Relaxed structures from a DFT study of O on Ge's site at the extrinsic stacking fault on (111) in Ge (Fd-3m)

They can include metastable forms, forms that only their symmetry keeps from distorting, and reference structures, such as a clean host or a free molecule. Many lattices were held, and may come from another functional. Learned potentials proposed many of the starting structures, and made any amorphous part.

A periodic cell with the fault and a point defect at one site (167 Ge and 1 O atoms), relaxed in r2SCAN:
168
Lattice="12.0491 -6.9566 0 0 13.9131 0 0 0 22.9983" pbc="T T T"
Ge 10.04 -3.501 2.439
Ge 4.016 -0.019 2.428
Ge 8.032 -0.02 2.44
Ge 2.007 3.46 2.43
Ge 6.025 3.46 2.43
Ge 10.041 3.455 2.439
Ge 2.01 10.406 2.433
Ge 6.023 10.406 2.433
Ge 0 13.893 2.441
Ge 0.017 6.924 2.463
Ge 4.017 6.924 2.451
Ge 8.016 6.923 2.463
Ge 6.021 -1.188 3.244
Ge 4.017 2.304 3.234
Ge 2.013 12.725 3.245
Ge 10.043 -1.182 3.257
Ge 0.007 2.299 3.262
Ge 8.027 2.299 3.261
Ge 2.029 5.757 3.306
Ge 6.005 5.757 3.306
Ge 10.04 5.774 3.258
Ge 0.001 9.249 3.26
Ge 4.017 9.244 3.259
Ge 8.033 9.249 3.261
Ge 6.019 -1.211 5.698
Ge 10.041 -1.192 5.714
Ge 4.016 2.249 5.683
Ge 0.012 2.296 5.725
Ge 8.021 2.296 5.724
Ge 12.047 2.274 5.72
Ge 10.042 5.765 5.714
Ge 4.017 9.232 5.718
Ge 8.035 9.231 5.72
Ge 2.014 12.702 5.699
Ge 2.053 5.723 5.789
Ge 5.98 5.722 5.789
Ge 8.035 -2.357 6.528
Ge 2.015 1.095 6.534
Ge 6.019 1.095 6.534
Ge 10.026 1.126 6.541
Ge 2.012 8.067 6.545
Ge 6.022 8.067 6.546
Ge 10.057 8.082 6.542
Ge 4.017 11.545 6.539
Ge 0 11.556 6.529
Ge 0.002 4.613 6.555
Ge 8.033 4.613 6.555
Ge 4.018 4.488 6.722
Ge 10.123 -5.814 9.018
Ge 8.036 -2.329 8.998
Ge 2.292 1.129 8.986
Ge 5.742 1.13 8.987
Ge 9.962 1.143 9.016
Ge 0.002 4.598 9.033
Ge 8.033 4.599 9.032
Ge 12.047 4.623 8.999
Ge 1.99 8.098 9.019
Ge 6.042 8.102 9.02
Ge 4.016 11.537 9.02
Ge 4.018 4.584 9.314
Ge 8.078 -4.644 9.835
Ge 6.013 -1.173 9.804
Ge 10.037 -1.176 9.841
Ge 0.175 2.265 9.813
Ge 7.86 2.266 9.813
Ge 12.008 2.306 9.836
Ge 10.049 5.779 9.841
Ge 4.017 9.239 9.846
Ge 2.022 12.74 9.803
Ge 1.964 5.804 9.89
Ge 6.072 5.807 9.888
O 4.022 3.054 10.373
Ge 4.018 2.598 12.175
Ge 8.041 -4.588 12.288
Ge 2.02 -1.123 12.251
Ge 6.015 -1.123 12.252
Ge 10.039 -1.126 12.293
Ge 0.014 2.335 12.266
Ge 8.021 2.336 12.266
Ge 12.044 2.368 12.289
Ge 10.046 5.83 12.293
Ge 1.969 5.864 12.331
Ge 6.067 5.865 12.33
Ge 4.017 9.29 12.294
Ge 4.017 0.15 12.937
Ge 6.015 -3.438 13.101
Ge 10.056 -3.447 13.099
Ge 0.014 0.023 13.104
Ge 8.02 0.023 13.104
Ge 12.021 0.064 13.137
Ge 1.967 3.549 13.127
Ge 10.026 3.509 13.098
Ge 6.067 3.55 13.128
Ge 4.017 6.98 13.128
Ge 8.062 7.021 13.135
Ge 2.019 10.476 13.101
Ge 4.017 0.074 15.476
Ge 6.023 -3.453 15.583
Ge 10.05 -3.459 15.585
Ge 0.003 0.016 15.584
Ge 8.03 0.016 15.584
Ge 12.04 0.032 15.61
Ge 2.007 3.502 15.603
Ge 6.027 3.503 15.603
Ge 10.034 3.497 15.585
Ge 4.017 6.976 15.604
Ge 8.043 6.989 15.608
Ge 2.012 10.46 15.583
Ge 8.035 -4.605 16.418
Ge 2.034 -1.121 16.372
Ge 6.002 -1.121 16.372
Ge 10.037 -1.142 16.416
Ge 0 2.332 16.418
Ge 4.018 2.346 16.411
Ge 8.035 2.332 16.417
Ge 2.003 5.822 16.421
Ge 6.032 5.823 16.42
Ge 10.047 5.814 16.416
Ge 0.001 9.308 16.418
Ge 4.018 9.298 16.414
Ge 2.021 -1.143 18.844
Ge 6.011 -1.143 18.844
Ge 8.031 -4.623 18.877
Ge 12.045 -4.632 18.878
Ge 10.037 -1.152 18.875
Ge 4.016 2.327 18.872
Ge 8.036 2.325 18.877
Ge 2.004 5.805 18.877
Ge 6.028 5.806 18.877
Ge 10.044 5.805 18.874
Ge 0.001 9.29 18.878
Ge 4.016 9.284 18.874
Ge 10.036 -5.792 19.699
Ge 4.017 -2.31 19.686
Ge 8.022 -2.303 19.685
Ge 12.045 -2.313 19.694
Ge 2.009 1.165 19.69
Ge 6.025 1.166 19.689
Ge 10.047 1.165 19.7
Ge 4.017 4.646 19.69
Ge 8.037 4.644 19.694
Ge 2.009 8.122 19.695
Ge 6.025 8.123 19.695
Ge 0.012 11.61 19.685
Ge 8.026 -2.322 22.15
Ge 4.016 11.587 22.148
Ge 12.046 -2.326 22.154
Ge 10.049 1.149 22.164
Ge 2.007 1.152 22.151
Ge 6.025 1.152 22.151
Ge 4.016 4.63 22.15
Ge 8.035 4.63 22.154
Ge 2.01 8.105 22.157
Ge 6.023 8.105 22.157
Ge 10.033 8.105 22.164
Ge 0.006 11.591 22.15
Ge 10.037 -3.487 22.974
Ge 4.017 -0.009 22.968
Ge 8.034 -0.006 22.977
Ge 2.006 3.472 22.969
Ge 6.027 3.472 22.969
Ge 10.046 3.47 22.973
Ge 0.01 6.941 22.992
Ge 4.017 6.943 22.983
Ge 8.024 6.941 22.992
Ge 2.011 10.423 22.971
Ge 6.023 10.423 22.971
Ge 0 13.907 22.978

A periodic cell with the fault and a point defect at one site (167 Ge and 1 O atoms), relaxed in r2SCAN:
168
Lattice="12.0491 -6.9566 0 0 13.9131 0 0 0 22.9983" pbc="T T T"
Ge 10.023 -3.468 2.436
Ge 4.009 0.001 2.431
Ge 12.031 0.01 2.435
Ge 1.999 3.482 2.438
Ge 6.019 3.483 2.432
Ge 4.008 6.962 2.441
Ge 8.021 6.965 2.44
Ge 12.039 6.96 2.442
Ge 1.995 10.439 2.44
Ge 6.011 -3.455 2.463
Ge 8.014 0.01 2.451
Ge 10.013 3.477 2.464
Ge 12.03 -4.627 3.245
Ge 4.016 2.319 3.235
Ge 1.99 5.808 3.244
Ge 8.016 -4.628 3.266
Ge 2.002 -1.152 3.26
Ge 6.01 -1.129 3.306
Ge 10.023 -1.149 3.26
Ge 7.999 2.316 3.307
Ge 12.033 2.329 3.266
Ge 6.014 5.799 3.26
Ge 10.027 5.804 3.263
Ge 4.004 9.284 3.262
Ge 12.014 -4.616 5.698
Ge 1.997 -1.149 5.723
Ge 10.01 -1.143 5.72
Ge 4.019 2.315 5.688
Ge 12.022 2.337 5.727
Ge 1.971 5.814 5.698
Ge 6.008 5.799 5.723
Ge 10.022 5.806 5.721
Ge 3.997 9.286 5.72
Ge 8.002 9.287 5.728
Ge 5.995 -1.103 5.787
Ge 7.968 2.315 5.788
Ge 12.017 -2.301 6.536
Ge 1.992 1.197 6.484
Ge 3.975 4.631 6.483
Ge 12.038 4.662 6.549
Ge 1.987 8.13 6.535
Ge 5.997 8.113 6.55
Ge 10.017 8.127 6.536
Ge 4.004 -2.311 6.558
Ge 8.005 -2.302 6.552
Ge 10.012 1.174 6.553
Ge 8.019 4.645 6.558
Ge 5.95 1.203 6.752
Ge 2.022 1.445 8.937
Ge 3.778 4.483 8.937
Ge 4.022 -2.297 9.036
Ge 8.008 -2.326 9.026
Ge 11.983 -2.281 9.015
Ge 10.037 1.186 9.027
Ge 8.017 4.623 9.037
Ge 5.954 8.015 9.03
Ge 1.992 8.143 9.01
Ge 10.009 8.115 9.01
Ge 0.054 11.707 9.028
Ge 5.889 1.239 9.339
O 3.298 2.734 9.359
Ge 11.984 -4.59 9.836
Ge 2.1 -0.972 9.84
Ge 5.909 5.625 9.841
Ge 1.934 5.828 9.837
Ge 10.03 5.804 9.848
Ge 7.979 9.232 9.843
Ge 0.012 9.345 9.843
Ge 4.003 9.281 9.848
Ge 6.022 -1.157 9.889
Ge 10.001 -1.135 9.857
Ge 8.031 2.321 9.889
Ge 4.246 2.184 11.989
Ge 6.056 -1.225 12.333
Ge 10.054 -1.167 12.306
Ge 2.056 -1.144 12.294
Ge 0.056 2.316 12.28
Ge 8.105 2.324 12.334
Ge 6.035 5.747 12.294
Ge 2.037 5.751 12.28
Ge 10.075 5.779 12.3
Ge 8.074 9.237 12.296
Ge 0.055 9.259 12.297
Ge 4.049 9.255 12.299
Ge 2.18 3.378 12.945
Ge 10.084 -3.492 13.11
Ge 0.031 -0.004 13.103
Ge 4.073 -0.01 13.115
Ge 8.05 -0.011 13.129
Ge 6.059 3.43 13.115
Ge 10.11 3.464 13.137
Ge 0.032 6.926 13.111
Ge 4.035 6.93 13.103
Ge 8.051 6.917 13.104
Ge 2.052 10.438 13.104
Ge 6.07 10.381 13.137
Ge 2.075 3.439 15.484
Ge 10.067 -3.492 15.591
Ge 0.019 -0.008 15.584
Ge 4.048 -0.004 15.6
Ge 8.057 -0.014 15.606
Ge 6.044 3.453 15.6
Ge 10.073 3.467 15.61
Ge 0.025 6.94 15.591
Ge 4.032 6.943 15.584
Ge 8.049 6.938 15.589
Ge 2.033 10.43 15.589
Ge 6.05 10.412 15.61
Ge 2.029 -1.165 16.411
Ge 6.05 -1.176 16.422
Ge 10.066 -1.173 16.419
Ge 0.049 2.318 16.376
Ge 4.04 2.306 16.424
Ge 8.06 2.306 16.422
Ge 2.034 5.755 16.376
Ge 6.04 5.783 16.411
Ge 10.063 5.789 16.418
Ge 0.031 9.261 16.421
Ge 4.035 9.261 16.418
Ge 8.061 9.257 16.42
Ge 0.027 2.318 18.849
Ge 2.022 5.772 18.849
Ge 8.051 -4.647 18.879
Ge 2.019 -1.167 18.875
Ge 6.037 -1.17 18.878
Ge 10.055 -1.168 18.878
Ge 4.028 2.311 18.882
Ge 8.047 2.313 18.879
Ge 6.036 5.79 18.874
Ge 10.055 5.792 18.876
Ge 0.017 9.263 18.879
Ge 4.027 9.265 18.876
Ge 10.065 -5.799 19.686
Ge 8.045 -2.326 19.698
Ge 2.019 1.153 19.696
Ge 6.038 1.152 19.694
Ge 10.053 1.152 19.698
Ge 0.015 4.629 19.691
Ge 4.028 4.631 19.695
Ge 8.046 4.634 19.695
Ge 2.022 8.095 19.685
Ge 6.038 8.112 19.698
Ge 0.01 11.584 19.699
Ge 4.026 11.585 19.695
Ge 10.049 -5.795 22.151
Ge 8.031 -2.317 22.159
Ge 2.008 1.156 22.157
Ge 6.026 1.158 22.153
Ge 10.038 1.159 22.159
Ge 0.002 4.636 22.154
Ge 4.018 4.638 22.156
Ge 8.035 4.64 22.155
Ge 12.044 4.632 22.164
Ge 2.01 8.107 22.15
Ge 6.027 8.122 22.163
Ge 4.015 11.59 22.154
Ge 6.023 -3.468 22.992
Ge 10.039 -3.476 22.974
Ge 4.018 -0.004 22.971
Ge 8.029 0.002 22.986
Ge 12.046 0.001 22.974
Ge 2.01 3.477 22.976
Ge 6.029 3.479 22.971
Ge 10.031 3.475 22.993
Ge 4.019 6.957 22.979
Ge 8.036 6.961 22.975
Ge 2.006 10.43 22.975
Ge 0.001 13.911 22.979

A periodic cell with the fault and a point defect at one site (167 Ge and 1 O atoms), relaxed in r2SCAN:
168
Lattice="12.0491 -6.9566 0 0 13.9131 0 0 0 22.9983" pbc="T T T"
Ge 4.012 0.003 0
Ge 2.01 3.471 0
Ge 6.005 3.466 0.022
Ge 8.027 -0.004 2.438
Ge 12.045 -0.01 2.439
Ge 10.023 3.465 2.437
Ge 8.013 6.947 2.437
Ge 12.037 6.949 2.448
Ge 4.011 6.953 2.438
Ge 6.015 10.435 2.439
Ge 10.04 -3.492 2.464
Ge 4.002 0 2.469
Ge 2.002 3.465 2.468
Ge 5.982 3.453 2.5
Ge 1.996 10.44 2.464
Ge 10.023 5.786 3.246
Ge 6.02 -1.16 3.263
Ge 10.035 -1.166 3.261
Ge 1.993 -1.145 3.297
Ge 0.005 2.298 3.297
Ge 8.017 2.309 3.274
Ge 12.035 2.309 3.256
Ge 2.006 5.792 3.263
Ge 6.009 5.788 3.274
Ge 4.009 9.272 3.261
Ge 8.018 9.267 3.256
Ge 3.962 2.287 3.375
Ge 6.016 -1.15 5.719
Ge 10.02 -1.169 5.718
Ge 8.003 2.305 5.733
Ge 12.02 2.286 5.71
Ge 2.013 5.784 5.719
Ge 5.998 5.777 5.733
Ge 10.011 5.779 5.699
Ge 3.998 9.262 5.718
Ge 7.99 9.266 5.71
Ge 12 -4.652 5.775
Ge 1.972 12.716 5.775
Ge 3.93 2.269 5.889
Ge 8.015 -2.33 6.539
Ge 12.043 -2.314 6.528
Ge 10.016 1.143 6.545
Ge 8.013 4.626 6.545
Ge 12 4.598 6.529
Ge 1.99 8.106 6.539
Ge 5.999 8.102 6.545
Ge 9.983 8.092 6.528
Ge 4.018 11.585 6.528
Ge 6.009 1.15 6.6
Ge 4.001 4.628 6.601
Ge 1.854 1.07 6.78
O 1.306 0.752 8.678
Ge 8.047 -2.306 9.017
Ge 3.994 -2.196 8.992
Ge 10.076 1.136 9.019
Ge 0.096 4.555 8.992
Ge 8.019 4.629 9.025
Ge 12.02 4.648 8.995
Ge 2.027 8.12 9.017
Ge 10.036 8.085 8.994
Ge 6.023 8.157 9.019
Ge 5.991 1.216 9.074
Ge 4.05 4.58 9.074
Ge 1.91 -0.945 9.68
Ge 0.139 2.124 9.679
Ge 8.055 -4.618 9.841
Ge 10.104 -1.214 9.834
Ge 6.047 -1.114 9.838
Ge 3.837 2.215 9.781
Ge 8.052 2.303 9.849
Ge 2.059 5.792 9.838
Ge 6.021 5.82 9.848
Ge 10.02 5.784 9.84
Ge 0.029 9.283 9.841
Ge 4.002 9.355 9.834
Ge 2.025 -1.046 12.2
Ge 0.107 2.275 12.199
Ge 4.086 2.359 12.225
Ge 8.067 -4.624 12.29
Ge 10.076 -1.15 12.284
Ge 6.033 -1.146 12.29
Ge 8.063 2.327 12.298
Ge 2.024 5.796 12.29
Ge 6.048 5.818 12.298
Ge 10.053 5.803 12.294
Ge 0.03 9.297 12.29
Ge 4.042 9.3 12.284
Ge 10.118 -3.489 13.039
Ge 2.038 10.505 13.04
Ge 6.055 -3.46 13.114
Ge 0.011 0.006 13.121
Ge 8.051 0.001 13.108
Ge 4.04 0.059 13.098
Ge 2.071 3.469 13.098
Ge 6.061 3.499 13.12
Ge 10.066 3.487 13.12
Ge 0.031 6.973 13.114
Ge 4.026 6.971 13.108
Ge 8.053 6.973 13.12
Ge 10.086 -3.482 15.549
Ge 2.028 10.475 15.549
Ge 6.048 -3.469 15.593
Ge 0.017 0.009 15.602
Ge 4.03 0.014 15.582
Ge 8.054 0.004 15.591
Ge 2.028 3.482 15.582
Ge 6.051 3.493 15.597
Ge 10.059 3.486 15.6
Ge 0.02 6.971 15.593
Ge 4.031 6.972 15.591
Ge 8.05 6.967 15.6
Ge 8.066 -4.622 16.401
Ge 10.065 -1.163 16.401
Ge 2.028 -1.142 16.42
Ge 6.039 -1.148 16.414
Ge 0.026 2.326 16.42
Ge 4.039 2.331 16.413
Ge 8.053 2.323 16.423
Ge 2.026 5.803 16.414
Ge 6.039 5.811 16.423
Ge 10.055 5.805 16.426
Ge 0.031 9.296 16.401
Ge 4.026 9.296 16.401
Ge 8.051 -4.628 18.867
Ge 2.017 -1.152 18.88
Ge 6.034 -1.153 18.878
Ge 10.055 -1.164 18.867
Ge 0.012 2.322 18.88
Ge 4.029 2.325 18.875
Ge 8.043 2.319 18.881
Ge 2.02 5.801 18.878
Ge 6.03 5.804 18.881
Ge 10.045 5.799 18.888
Ge 0.018 9.285 18.867
Ge 4.021 9.289 18.867
Ge 10.051 -5.793 19.701
Ge 4.025 -2.31 19.702
Ge 8.046 -2.314 19.698
Ge 2.021 1.166 19.7
Ge 6.032 1.164 19.705
Ge 10.058 1.16 19.683
Ge 0.013 4.639 19.702
Ge 4.025 4.64 19.705
Ge 8.033 4.637 19.709
Ge 2.02 8.123 19.698
Ge 6.034 8.129 19.683
Ge 0.01 11.599 19.701
Ge 10.046 1.155 22.147
Ge 6.024 8.121 22.147
Ge 4.015 -2.314 22.166
Ge 8.039 -2.321 22.163
Ge 2.009 1.159 22.162
Ge 6.021 1.158 22.169
Ge 0.004 4.632 22.166
Ge 4.014 4.634 22.169
Ge 8.017 4.628 22.176
Ge 12.047 4.636 22.163
Ge 2.01 8.121 22.163
Ge 10.039 8.113 22.163
Ge 6.024 -3.476 22.978
Ge 10.048 -3.485 22.994
Ge 0.001 -0.001 22.983
Ge 8.036 0 22.976
Ge 10.036 3.471 22.976
Ge 0.003 6.954 22.978
Ge 4.019 6.958 22.976
Ge 8.025 6.954 22.976
Ge 2.007 10.443 22.994

A periodic cell with the fault and a point defect at one site (167 Ge and 1 O atoms), relaxed in r2SCAN:
168
Lattice="12.0491 -6.9566 0 0 13.9131 0 0 0 22.9983" pbc="T T T"
Ge 6.029 -3.481 2.43
Ge 10.046 -3.481 2.43
Ge 0.003 0 2.42
Ge 4.016 0 2.42
Ge 8.037 -0.002 2.43
Ge 2.009 3.476 2.419
Ge 6.022 3.476 2.429
Ge 10.039 3.476 2.43
Ge 0.001 6.96 2.43
Ge 4.018 6.959 2.43
Ge 8.031 6.954 2.43
Ge 2.009 10.438 2.431
Ge 2.01 -1.153 3.243
Ge 6.026 -1.16 3.24
Ge 10.046 -1.162 3.25
Ge 0.007 2.316 3.242
Ge 4.013 2.316 3.241
Ge 8.03 2.317 3.25
Ge 2.01 5.796 3.239
Ge 6.023 5.794 3.25
Ge 10.043 5.797 3.239
Ge 8.039 -4.64 3.25
Ge 0.002 9.279 3.25
Ge 4.018 9.279 3.25
Ge 8.046 -4.644 5.713
Ge 6.019 -1.157 5.698
Ge 10.052 -1.166 5.713
Ge 2.008 -1.07 5.698
Ge 0.077 2.274 5.697
Ge 3.941 2.275 5.695
Ge 8.022 2.312 5.713
Ge 2.008 5.79 5.698
Ge 6.014 5.791 5.713
Ge 10.046 5.799 5.697
Ge 0.002 9.288 5.713
Ge 4.016 9.288 5.714
Ge 10.081 -5.79 6.503
Ge 3.991 -2.289 6.504
Ge 8.032 -2.317 6.515
Ge 5.987 1.167 6.502
Ge 10.042 1.16 6.521
Ge 0.013 4.6 6.503
Ge 4.005 4.601 6.502
Ge 8.035 4.639 6.514
Ge 2.01 8.113 6.515
Ge 6.026 8.117 6.521
Ge 0.027 11.624 6.503
Ge 2.012 1.161 6.769
Ge 10.16 -5.832 8.984
Ge 8.053 -2.331 8.994
Ge 3.985 -2.197 8.985
Ge 5.904 1.128 8.984
Ge 10.041 1.158 9
Ge 0.09 4.55 8.984
Ge 3.93 4.549 8.984
Ge 8.013 4.626 8.993
Ge 2.009 8.139 8.994
Ge 6.024 8.116 9
Ge 0.03 11.713 8.985
Ge 8.106 -4.657 9.82
Ge 6.043 -1.17 9.83
Ge 10.095 -1.215 9.819
Ge 7.959 2.299 9.819
Ge 5.971 5.743 9.819
Ge 2.009 5.818 9.829
Ge 10.021 5.785 9.831
Ge 0.02 9.347 9.819
Ge 3.996 9.35 9.82
Ge 2.005 -0.883 9.871
O 2 1.155 9.854
Ge 0.241 2.177 9.869
Ge 3.773 2.178 9.864
Ge 8.042 -4.643 12.272
Ge 6.022 -1.157 12.284
Ge 10.051 -1.165 12.272
Ge 2.008 -1.129 12.316
Ge 0.028 2.303 12.314
Ge 3.989 2.303 12.31
Ge 8.025 2.313 12.272
Ge 2.009 5.793 12.284
Ge 6.016 5.793 12.272
Ge 10.044 5.799 12.285
Ge 0 9.285 12.272
Ge 4.017 9.286 12.273
Ge 6.03 -3.478 13.097
Ge 10.047 -3.483 13.092
Ge 4.021 -0.003 13.147
Ge 8.035 -0.006 13.097
Ge 2.008 3.483 13.147
Ge 6.018 3.474 13.089
Ge 10.035 3.478 13.097
Ge 0.003 6.96 13.097
Ge 4.012 6.961 13.097
Ge 8.03 6.951 13.098
Ge 12.044 6.953 13.149
Ge 2.007 10.441 13.093
Ge 6.028 -3.48 15.58
Ge 10.047 -3.483 15.579
Ge 4.02 -0.003 15.618
Ge 8.036 -0.003 15.58
Ge 2.008 3.481 15.618
Ge 6.018 3.474 15.576
Ge 10.037 3.476 15.58
Ge 0.001 6.959 15.579
Ge 4.016 6.96 15.58
Ge 8.029 6.953 15.58
Ge 12.046 6.954 15.62
Ge 2.008 10.441 15.579
Ge 8.036 -4.64 16.403
Ge 12.048 -4.636 16.426
Ge 6.034 -1.164 16.414
Ge 10.045 -1.161 16.403
Ge 4.02 2.32 16.425
Ge 8.031 2.316 16.402
Ge 2.009 5.806 16.414
Ge 6.022 5.795 16.402
Ge 10.033 5.792 16.414
Ge 0 9.278 16.403
Ge 4.018 9.278 16.403
Ge 2.009 12.75 16.426
Ge 8.034 -4.639 18.863
Ge 12.047 -4.637 18.881
Ge 6.028 -1.162 18.871
Ge 10.042 -1.162 18.862
Ge 4.019 2.319 18.88
Ge 8.032 2.318 18.862
Ge 2.009 5.8 18.871
Ge 6.024 5.795 18.862
Ge 10.038 5.794 18.871
Ge 0.001 9.275 18.863
Ge 4.016 9.275 18.863
Ge 2.009 12.749 18.881
Ge 4.02 -2.322 19.69
Ge 8.036 -2.321 19.686
Ge 2.009 1.159 19.691
Ge 6.029 1.157 19.69
Ge 10.041 1.159 19.679
Ge 0 4.641 19.69
Ge 4.018 4.641 19.69
Ge 8.031 4.636 19.686
Ge 12.047 4.634 19.69
Ge 2.009 8.118 19.687
Ge 6.025 8.115 19.679
Ge 10.038 8.114 19.69
Ge 8.035 -2.32 22.146
Ge 2.009 1.158 22.148
Ge 6.028 1.158 22.148
Ge 10.041 1.159 22.141
Ge 0 4.64 22.148
Ge 4.019 4.639 22.148
Ge 8.033 4.636 22.145
Ge 2.009 8.116 22.146
Ge 6.025 8.115 22.141
Ge 10.039 8.115 22.148
Ge -0.001 11.591 22.149
Ge 4.019 11.591 22.149
Ge 6.028 -3.482 22.967
Ge 10.042 -3.478 22.968
Ge 4.02 -0.002 22.962
Ge 8.037 -0.002 22.967
Ge 2.01 3.48 22.962
Ge 6.027 3.478 22.967
Ge 10.04 3.475 22.967
Ge 0 6.959 22.967
Ge 4.019 6.959 22.967
Ge 8.031 6.955 22.967
Ge 2.01 10.434 22.968
Ge -0.001 13.911 22.963

A periodic cell with the fault and a point defect at one site (167 Ge and 1 O atoms), relaxed in r2SCAN:
168
Lattice="12.0491 -6.9566 0 0 13.9131 0 0 0 22.9983" pbc="T T T"
Ge 10.059 -3.496 0.011
Ge 2.015 3.465 0.002
Ge 6.018 3.46 0.014
Ge 8.049 -0.02 2.444
Ge 10.037 3.459 2.449
Ge 0.005 6.927 2.437
Ge 4.022 6.928 2.438
Ge 8.026 6.936 2.444
Ge 2.012 10.388 2.422
Ge 6.038 10.416 2.449
Ge 10.07 -3.518 2.484
Ge 4.021 -0.018 2.451
Ge 6.003 3.437 2.488
Ge 2.014 3.451 2.469
Ge 0.005 13.894 2.45
Ge 2.013 12.704 3.217
Ge 6.038 -1.173 3.257
Ge 10.053 -1.189 3.271
Ge 0.039 2.277 3.341
Ge 3.985 2.275 3.349
Ge 8.032 2.294 3.279
Ge 12.047 2.286 3.25
Ge 2.014 5.776 3.269
Ge 6.023 5.768 3.272
Ge 10.039 5.783 3.257
Ge 4.028 9.244 3.25
Ge 8.044 9.251 3.278
Ge 6.04 -1.171 5.712
Ge 10.055 -1.204 5.73
Ge 8.032 2.289 5.74
Ge 12.037 2.26 5.705
Ge 2.014 5.766 5.729
Ge 6.018 5.752 5.732
Ge 10.033 5.784 5.712
Ge 4.035 9.217 5.705
Ge 8.04 9.246 5.739
Ge 2.011 12.603 5.655
Ge 0.046 2.249 5.834
Ge 3.97 2.245 5.845
Ge 8.037 -2.342 6.546
Ge 10.036 1.115 6.547
Ge 8.036 4.615 6.547
Ge 12.017 4.572 6.504
Ge 2.012 8.091 6.539
Ge 6.038 8.073 6.547
Ge 4.057 11.531 6.5
Ge 6.026 1.135 6.586
Ge 0.019 4.607 6.578
Ge 4.007 4.606 6.583
Ge 10.048 8.091 6.583
Ge 1.999 0.892 6.676
O 1.927 0.395 8.462
Ge 4.065 -2.311 8.966
Ge 8.043 -2.287 9.024
Ge 10 1.173 9.022
Ge 12.006 4.627 8.971
Ge 8.032 4.673 9.025
Ge 6.073 8.141 9.021
Ge 2.014 8.167 9.017
Ge 10.211 -5.736 9.054
Ge 5.864 1.226 9.058
Ge 0.032 4.672 9.051
Ge 4.003 4.668 9.056
Ge 2.004 -1.109 9.546
Ge 8.114 -4.607 9.847
Ge 6.025 -1.106 9.838
Ge 12.03 2.336 9.839
Ge 7.962 2.351 9.846
Ge 10.054 5.845 9.837
Ge 4.048 9.309 9.837
Ge 10.047 -1.138 9.859
Ge 0.296 2.362 9.852
Ge 3.721 2.36 9.85
Ge 6.031 5.827 9.857
Ge 2.019 5.873 9.851
Ge 2.013 -1.002 12.112
Ge 8.05 -4.596 12.297
Ge 6.018 -1.12 12.291
Ge 10.047 -1.106 12.307
Ge 0.02 2.389 12.29
Ge 4.013 2.391 12.286
Ge 8.026 2.362 12.296
Ge 2.014 5.832 12.306
Ge 10.056 5.837 12.291
Ge 6.029 5.852 12.306
Ge 0.008 9.324 12.288
Ge 4.02 9.327 12.286
Ge 2.014 10.562 13.012
Ge 6.032 -3.437 13.114
Ge 10.046 -3.423 13.121
Ge 8.025 0.043 13.12
Ge 0.013 0.065 13.092
Ge 4.012 0.068 13.091
Ge 6.029 3.535 13.122
Ge 10.045 3.519 13.113
Ge 0.016 7.005 13.127
Ge 4.011 7.007 13.124
Ge 8.048 6.998 13.121
Ge 2.016 3.523 13.168
Ge 2.014 10.498 15.53
Ge 6.034 -3.451 15.594
Ge 10.05 -3.447 15.603
Ge 0.014 0.029 15.581
Ge 4.013 0.029 15.58
Ge 8.035 0.027 15.601
Ge 2.014 3.514 15.632
Ge 6.028 3.51 15.603
Ge 10.044 3.505 15.594
Ge 0.007 6.991 15.605
Ge 4.022 6.991 15.603
Ge 8.042 6.984 15.602
Ge 8.041 -4.61 16.424
Ge 2.014 -1.127 16.42
Ge 6.024 -1.131 16.416
Ge 10.048 -1.128 16.428
Ge 0.005 2.342 16.427
Ge 4.025 2.342 16.427
Ge 8.037 2.346 16.423
Ge 2.015 5.832 16.436
Ge 6.031 5.828 16.428
Ge 10.053 5.824 16.416
Ge 0.02 9.318 16.397
Ge 4.01 9.318 16.397
Ge 8.039 -4.625 18.884
Ge 2.014 -1.147 18.882
Ge 6.032 -1.148 18.881
Ge 10.05 -1.147 18.887
Ge 0.002 2.325 18.885
Ge 4.026 2.325 18.885
Ge 8.038 2.331 18.883
Ge 2.014 5.809 18.89
Ge 6.027 5.81 18.887
Ge 10.045 5.808 18.882
Ge 0.015 9.296 18.865
Ge 4.013 9.297 18.865
Ge 10.044 -5.789 19.708
Ge 4.023 -2.306 19.703
Ge 8.043 -2.309 19.709
Ge 2.015 1.17 19.703
Ge 6.034 1.168 19.708
Ge 10.055 1.176 19.691
Ge 0.008 4.642 19.707
Ge 4.022 4.643 19.707
Ge 8.035 4.647 19.709
Ge 2.015 8.128 19.694
Ge 6.023 8.133 19.692
Ge 0.006 11.607 19.703
Ge 4.024 -2.324 22.166
Ge 8.049 -2.329 22.175
Ge 2.014 1.153 22.165
Ge 6.033 1.151 22.168
Ge 10.052 1.157 22.155
Ge 0.007 4.623 22.169
Ge 4.02 4.624 22.169
Ge 8.027 4.627 22.176
Ge 2.014 8.104 22.152
Ge 6.025 8.114 22.155
Ge 10.043 8.107 22.168
Ge 0.003 11.589 22.165
Ge 6.035 -3.485 22.986
Ge 0.006 -0.005 22.987
Ge 4.024 -0.004 22.988
Ge 8.048 -0.006 22.982
Ge 10.043 3.471 22.986
Ge 0.007 6.944 22.976
Ge 4.022 6.945 22.977
Ge 8.03 6.95 22.982
Ge 2.014 10.418 22.967
